Relaxed structures from a DFT study of a free-standing (100) film of 6 cation layers cut from β (C2/m) Ga2O3; indexed on a 12.2 × 3.0 × 5.8 Å cell, 2×1 cell, with 2 × (O replaced by 2 F) on each face per 35 Å² cell

They can include metastable forms, forms that only their symmetry keeps from distorting, and reference structures, such as a clean host or a free molecule. Many lattices were held, and may come from another functional. Learned potentials proposed many of the starting structures, and made any amorphous part.

A film (8 F, 24 Ga and 32 O atoms), relaxed in r2SCAN+rVV10:
64
Lattice="6.0842 0 0 0 5.8131 0 0 0 33.3" pbc="T T F"
F 6.076 2.634 6.985
F 6.08 0.199 8.281
Ga 6.081 3.232 8.622
F 1.807 1.669 8.715
F 4.268 1.669 8.715
O 1.606 4.181 8.751
O 4.471 4.181 8.752
Ga 3.039 3.099 9.059
Ga 1.441 0.012 9.576
Ga 4.637 0.012 9.576
O 3.039 0.042 10.581
O 6.081 2.848 10.632
O 6.081 0.054 10.743
O 3.039 2.844 10.886
Ga 1.459 2.893 11.806
Ga 4.619 2.893 11.806
Ga 3.04 5.719 12.538
Ga 6.082 5.716 12.633
O 1.514 4.502 12.682
O 4.565 4.502 12.681
O 1.509 1.3 12.77
O 4.57 1.3 12.769
O 3.04 0.123 14.573
O 6.082 0.121 14.613
O 3.041 2.729 14.69
O 6.083 2.732 14.671
Ga 1.524 1.516 14.767
Ga 4.557 1.516 14.767
Ga 3.041 4.348 15.554
Ga 6.083 4.331 15.577
O 1.524 4.38 16.604
O 4.557 4.38 16.604
O 1.515 1.387 16.698
O 4.567 1.387 16.698
Ga 3.041 1.437 17.725
Ga 6.083 1.42 17.749
Ga 1.516 4.252 18.535
Ga 4.566 4.252 18.535
O 3.041 3.036 18.632
O 6.083 3.039 18.612
O 3.041 5.646 18.689
O 6.083 5.644 18.728
O 1.529 4.468 20.532
O 4.553 4.468 20.532
O 1.524 1.266 20.619
O 4.558 1.266 20.62
Ga 3.041 0.051 20.669
Ga 6.083 0.049 20.764
Ga 1.579 2.874 21.494
Ga 4.503 2.874 21.495
O 6.083 2.925 22.415
O 3.041 5.715 22.559
O 3.041 2.921 22.669
O 6.083 5.728 22.72
Ga 1.597 5.757 23.726
Ga 4.485 5.757 23.726
Ga 6.083 2.671 24.242
O 1.431 1.588 24.55
O 4.651 1.588 24.55
F 1.228 4.101 24.587
F 4.851 4.1 24.585
Ga 3.041 2.537 24.679
F 3.041 5.571 25.021
F 3.043 3.138 26.315
